Relaxed structures: Pnma PbBr2(001) on Fd-3m Si(100)

4 cells of PbBr2(001) on 10 of Si(100), with [100] along [011]; the film is strained by +1.5% and −4.1% in the plane and +1.2% along its normal. The learned potential PET-MAD placed the film on the substrate, for up to three pairs of terminations. DFT then relaxed up to 6 Å on each side of the interface, with the rest of the substrate held and the rest of the film rigid, and the same atoms of each slab alone.

The interface (64 Br, 20 H, 32 Pb and 170 Si atoms), relaxed in r2SCAN+rVV10:
286
Lattice="7.6806 0 0 0 19.2015 0 0 0 57.6" pbc="T T F"
H 1.923 1.659 7.239
H 5.763 1.659 7.239
H 1.923 5.5 7.239
H 5.763 5.5 7.239
H 1.923 9.34 7.239
H 5.763 9.34 7.239
H 1.923 13.18 7.239
H 5.763 13.18 7.239
H 1.923 17.021 7.239
H 5.763 17.021 7.239
H 1.915 3.691 8.389
H 5.755 3.691 8.389
H 1.915 7.531 8.389
H 5.755 7.531 8.389
H 1.915 11.371 8.389
H 5.755 11.371 8.389
H 1.915 15.211 8.389
H 5.755 15.211 8.389
H 1.915 19.052 8.389
H 5.755 19.052 8.389
Si 1.92 2.223 8.613
Si 5.76 2.223 8.613
Si 1.92 6.063 8.613
Si 5.76 6.063 8.613
Si 1.92 9.904 8.613
Si 5.76 9.904 8.613
Si 1.92 13.744 8.613
Si 5.76 13.744 8.613
Si 1.92 17.584 8.613
Si 5.76 17.584 8.613
Si 3.839 1.895 9.904
Si 7.679 1.895 9.904
Si 3.839 5.736 9.904
Si 7.679 5.736 9.904
Si 3.839 9.576 9.904
Si 7.679 9.576 9.904
Si 3.839 13.416 9.904
Si 7.679 13.416 9.904
Si 3.839 17.257 9.904
Si 7.679 17.257 9.904
Si 0 3.818 11.261
Si 3.841 3.818 11.261
Si 0 7.658 11.261
Si 3.841 7.658 11.261
Si 0 11.498 11.261
Si 3.841 11.498 11.261
Si 0 15.339 11.261
Si 3.841 15.339 11.261
Si 0 19.179 11.261
Si 3.841 19.179 11.261
Si 1.92 0.002 12.617
Si 5.76 0.002 12.617
Si 1.92 3.842 12.617
Si 5.76 3.842 12.617
Si 1.92 7.683 12.617
Si 5.76 7.683 12.617
Si 1.92 11.523 12.617
Si 5.76 11.523 12.617
Si 1.92 15.363 12.617
Si 5.76 15.363 12.617
Si 1.92 1.92 13.972
Si 5.76 1.92 13.972
Si 1.92 5.76 13.972
Si 5.76 5.76 13.972
Si 1.92 9.601 13.972
Si 5.76 9.601 13.972
Si 1.92 13.441 13.972
Si 5.76 13.441 13.972
Si 1.92 17.281 13.972
Si 5.76 17.281 13.972
Si 0 1.92 15.329
Si 3.84 1.92 15.329
Si 0 5.76 15.329
Si 3.84 5.76 15.329
Si 0 9.601 15.329
Si 3.84 9.601 15.329
Si 0 13.441 15.329
Si 3.84 13.441 15.329
Si 0 17.281 15.329
Si 3.84 17.281 15.329
Si 0 0 16.687
Si 3.84 0 16.687
Si 0 3.84 16.687
Si 3.84 3.84 16.687
Si 0 7.681 16.687
Si 3.84 7.681 16.687
Si 0 11.521 16.687
Si 3.84 11.521 16.687
Si 0 15.361 16.687
Si 3.84 15.361 16.687
Si 1.92 0 18.045
Si 5.76 0 18.045
Si 1.92 3.84 18.045
Si 5.76 3.84 18.045
Si 1.92 7.681 18.045
Si 5.76 7.681 18.045
Si 1.92 11.521 18.045
Si 5.76 11.521 18.045
Si 1.92 15.361 18.045
Si 5.76 15.361 18.045
Si 1.92 1.92 19.402
Si 5.76 1.92 19.402
Si 1.92 5.76 19.402
Si 5.76 5.76 19.402
Si 1.92 9.601 19.402
Si 5.76 9.601 19.402
Si 1.92 13.441 19.402
Si 5.76 13.441 19.402
Si 1.92 17.281 19.402
Si 5.76 17.281 19.402
Si 0 1.92 20.76
Si 3.84 1.92 20.76
Si 0 5.76 20.76
Si 3.84 5.76 20.76
Si 0 9.601 20.76
Si 3.84 9.601 20.76
Si 0 13.441 20.76
Si 3.84 13.441 20.76
Si 0 17.281 20.76
Si 3.84 17.281 20.76
Si 0 0 22.118
Si 3.84 0 22.118
Si 0 3.84 22.118
Si 3.84 3.84 22.118
Si 0 7.681 22.118
Si 3.84 7.681 22.118
Si 0 11.521 22.118
Si 3.84 11.521 22.118
Si 0 15.361 22.118
Si 3.84 15.361 22.118
Si 1.92 0 23.476
Si 5.76 0 23.476
Si 1.92 3.84 23.476
Si 5.76 3.84 23.476
Si 1.92 7.681 23.476
Si 5.76 7.681 23.476
Si 1.92 11.521 23.476
Si 5.76 11.521 23.476
Si 1.92 15.361 23.476
Si 5.76 15.361 23.476
Si 1.92 1.92 24.834
Si 5.76 1.92 24.834
Si 1.92 5.76 24.834
Si 5.76 5.76 24.834
Si 1.92 9.601 24.834
Si 5.76 9.601 24.834
Si 1.92 13.441 24.834
Si 5.76 13.441 24.834
Si 1.92 17.281 24.834
Si 5.76 17.281 24.834
Si 3.848 1.92 26.131
Si 3.847 5.754 26.143
Si 3.833 9.603 26.136
Si 3.831 13.443 26.128
Si 3.845 17.274 26.133
Si 0.001 1.912 26.265
Si 0.006 5.766 26.267
Si 7.67 9.617 26.273
Si 7.665 13.436 26.277
Si 7.68 17.266 26.268
Si 3.933 -0.001 27.428
Si 3.803 11.528 27.437
Si 3.846 15.354 27.446
Si 3.913 3.832 27.463
Si 3.911 7.678 27.452
Si 0.039 3.839 27.671
Si 7.639 7.692 27.68
Si 7.585 11.525 27.71
Si 7.602 15.353 27.7
Si 0.014 19.189 27.672
Si 2.086 0.029 28.854
Si 5.726 3.843 28.948
Si 2.015 7.713 28.869
Si 1.969 11.529 28.902
Si 1.989 15.354 28.875
Si 2.06 3.781 28.963
Si 5.653 7.739 29.025
Si 5.534 11.537 28.982
Si 5.577 15.327 29.01
Si 5.699 19.158 28.969
Si 2.911 5.774 29.786
Si 2.661 17.297 30.02
Si 2.912 1.873 30.1
Si 2.664 9.608 30.084
Si 2.64 13.451 30.095
Si 5.288 1.913 30.216
Si 5.21 5.756 30.261
Si 5.074 17.271 30.302
Si 5.085 9.633 30.384
Si 5.067 13.429 30.417
Br 1.134 9.311 31.841
Br 1.119 17.707 31.8
Br 1.137 13.608 31.895
Br 0.582 4.584 32.151
Br 2.434 1.685 32.365
Pb 6.314 11.411 32.438
Pb 6.762 1.831 32.676
Pb 6.179 16.145 32.666
Pb 5.995 6.348 32.993
Br 3.534 11.411 33.191
Br 3.09 6.79 33.419
Br 3.431 15.85 33.446
Br 5.583 18.716 34.11
Br 5.221 3.755 34.229
Br 6.006 9.101 34.697
Pb 2.098 4.275 34.785
Br 5.998 13.577 34.879
Pb 2.495 18.313 35.123
Pb 3.076 9.253 35.172
Pb 3.077 13.517 35.17
Br 0.945 11.308 35.632
Br 0.728 1.608 35.654
Br 0.512 16.384 35.655
Br 0.246 6.161 35.804
Br 4.642 16.136 37.223
Br 4.686 1.609 37.258
Br 4.636 6.5 37.251
Br 4.652 11.26 37.273
Pb 6.619 4.074 37.961
Pb 6.619 8.874 37.961
Pb 6.619 13.675 37.961
Pb 6.619 18.475 37.961
Br 2.076 4.075 38.078
Br 2.076 8.875 38.078
Br 2.076 13.676 38.078
Br 2.076 18.476 38.078
Br 7.542 1.672 39.623
Br 7.542 6.473 39.623
Br 7.542 11.273 39.623
Br 7.542 16.073 39.623
Pb 3.006 1.675 39.733
Pb 3.006 6.476 39.733
Pb 3.006 11.276 39.733
Pb 3.006 16.077 39.733
Br 4.937 4.08 40.437
Br 4.937 8.88 40.437
Br 4.937 13.681 40.437
Br 4.937 18.481 40.437
Br 1.098 4.074 42.102
Br 1.098 8.874 42.102
Br 1.098 13.675 42.102
Br 1.098 18.475 42.102
Pb 6.85 1.667 42.814
Pb 6.85 6.467 42.814
Pb 6.85 11.267 42.814
Pb 6.85 16.068 42.814
Br 3.704 1.671 42.923
Br 3.704 6.471 42.923
Br 3.704 11.271 42.923
Br 3.704 16.072 42.923
Br 5.918 4.072 44.468
Br 5.918 8.872 44.468
Br 5.918 13.672 44.468
Br 5.918 18.473 44.468
Pb 2.782 4.069 44.581
Pb 2.782 8.869 44.581
Pb 2.782 13.67 44.581
Pb 2.782 18.47 44.581
Br 0.85 1.665 45.291
Br 0.85 6.466 45.291
Br 0.85 11.266 45.291
Br 0.85 16.066 45.291
Br 4.67 1.671 46.971
Br 4.67 6.471 46.971
Br 4.67 11.272 46.971
Br 4.67 16.072 46.971
Br 1.963 4.071 47.742
Br 1.963 8.871 47.742
Br 1.963 13.672 47.742
Br 1.963 18.472 47.742
Pb 6.564 4.075 47.932
Pb 6.564 8.875 47.932
Pb 6.564 13.675 47.932
Pb 6.564 18.476 47.932
Pb 2.95 1.673 49.274
Pb 2.95 6.474 49.274
Pb 2.95 11.274 49.274
Pb 2.95 16.074 49.274
Br 7.476 1.67 49.565
Br 7.476 6.47 49.565
Br 7.476 11.27 49.565
Br 7.476 16.071 49.565
Br 4.664 4.071 50.254
Br 4.664 8.871 50.254
Br 4.664 13.671 50.254
Br 4.664 18.472 50.254

The strained slab of Pnma PbBr2(001) alone (64 Br and 32 Pb atoms), relaxed in r2SCAN+rVV10:
96
Lattice="7.6806 0 0 0 19.2015 0 0 0 32" pbc="T T F"
Br 0.7 4.067 7.02
Br 0.698 8.868 7.02
Br 0.699 13.668 7.018
Br 0.7 18.467 7.019
Br 3.511 1.666 7.707
Br 3.51 6.467 7.706
Br 3.509 11.268 7.707
Br 3.512 16.067 7.706
Pb 6.671 1.67 8.005
Pb 6.669 6.47 8.004
Pb 6.669 11.271 8.004
Pb 6.671 16.07 8.003
Pb 2.599 4.07 9.348
Pb 2.597 8.87 9.348
Pb 2.597 13.671 9.348
Pb 2.597 18.469 9.347
Br 5.671 4.068 9.535
Br 5.669 8.867 9.537
Br 5.669 13.667 9.534
Br 5.671 18.47 9.536
Br 0.712 1.667 10.313
Br 0.709 6.466 10.313
Br 0.71 11.269 10.312
Br 0.709 16.068 10.313
Br 4.631 1.666 12.017
Br 4.631 6.467 12.016
Br 4.63 11.269 12.017
Br 4.632 16.069 12.017
Pb 6.549 4.066 12.689
Pb 6.549 8.866 12.689
Pb 6.549 13.667 12.689
Pb 6.549 18.467 12.689
Br 2.005 4.067 12.806
Br 2.005 8.867 12.806
Br 2.005 13.668 12.806
Br 2.005 18.468 12.806
Br 7.471 1.664 14.351
Br 7.471 6.465 14.351
Br 7.471 11.265 14.351
Br 7.471 16.066 14.351
Pb 2.936 1.667 14.461
Pb 2.936 6.468 14.461
Pb 2.936 11.268 14.461
Pb 2.936 16.069 14.461
Br 4.867 4.072 15.165
Br 4.867 8.872 15.165
Br 4.867 13.672 15.165
Br 4.867 18.473 15.165
Br 1.028 4.066 16.83
Br 1.028 8.866 16.83
Br 1.028 13.666 16.83
Br 1.028 18.467 16.83
Pb 6.779 1.659 17.542
Pb 6.779 6.459 17.542
Pb 6.779 11.259 17.542
Pb 6.779 16.06 17.542
Br 3.633 1.663 17.651
Br 3.633 6.463 17.651
Br 3.633 11.264 17.651
Br 3.633 16.064 17.651
Br 5.848 4.064 19.195
Br 5.848 8.864 19.195
Br 5.848 13.664 19.195
Br 5.848 18.465 19.195
Pb 2.711 4.061 19.309
Pb 2.711 8.861 19.309
Pb 2.711 13.662 19.309
Pb 2.711 18.462 19.309
Br 0.779 1.657 20.019
Br 0.779 6.458 20.019
Br 0.779 11.258 20.019
Br 0.779 16.058 20.019
Br 4.599 1.663 21.699
Br 4.599 6.463 21.699
Br 4.599 11.264 21.699
Br 4.599 16.064 21.699
Br 1.893 4.063 22.47
Br 1.893 8.863 22.47
Br 1.893 13.664 22.47
Br 1.893 18.464 22.47
Pb 6.494 4.067 22.66
Pb 6.494 8.867 22.66
Pb 6.494 13.668 22.66
Pb 6.494 18.468 22.66
Pb 2.88 1.665 24.002
Pb 2.88 6.465 24.002
Pb 2.88 11.266 24.002
Pb 2.88 16.066 24.002
Br 7.406 1.662 24.293
Br 7.406 6.462 24.293
Br 7.406 11.262 24.293
Br 7.406 16.063 24.293
Br 4.594 4.062 24.982
Br 4.594 8.863 24.982
Br 4.594 13.663 24.982
Br 4.594 18.464 24.982
